Relaxed crystal structures

LiMgAlH6 (P-31c), relaxed in r2SCAN:
{"group": "P-31c", "cell": {"a": 4.651, "c": 8.354}, "sites": [["Mg", "2b", 0, 0, 0], ["Li", "2c", "1/3", "2/3", 0.25], ["Al", "2d", "2/3", "1/3", 0.25], ["H", "12i", 0.3602, 0.0258, 0.1327]]}

LiMgBeH5 (P-1), relaxed in r2SCAN:
{"group": "P-1", "cell": {"a": 4.868, "b": 5.101, "c": 6.714, "alpha": 106.5, "beta": 106.8, "gamma": 97.9}, "sites": [["Mg", "1a", 0, 0, 0], ["Mg", "1b", 0, 0, 0.5], ["Be", "2i", 0.3277, 0.6497, 0.2354], ["Li", "2i", 0.2756, 0.6043, 0.798], ["H", "2i", 0.0973, 0.8857, 0.7453], ["H", "2i", 0.6238, 0.7208, 0.3877], ["H", "2i", 0.1123, 0.6683, 0.3418], ["H", "2i", 0.2941, 0.3647, 0.0963], ["H", "2i", 0.308, 0.8195, 0.0977]]}

Li2MgBeH6 (P21/m), relaxed in r2SCAN:
{"group": "P2_1/m", "cell": {"a": 5.012, "b": 5.508, "c": 6.111, "beta": 88.6}, "sites": [["Li", "4f", 0.3421, 0.0153, 0.7018], ["Mg", "2e", 0.8557, 0.75, 0.6943], ["Be", "2e", 0.831, 0.25, 0.9064], ["H", "4f", 0.688, 0.0336, 0.846], ["H", "2e", 0.1108, 0.25, 0.8542], ["H", "2e", 0.8144, 0.25, 0.1493], ["H", "2c", 0, 0, 0.5], ["H", "2e", 0.4597, 0.25, 0.4719]]}
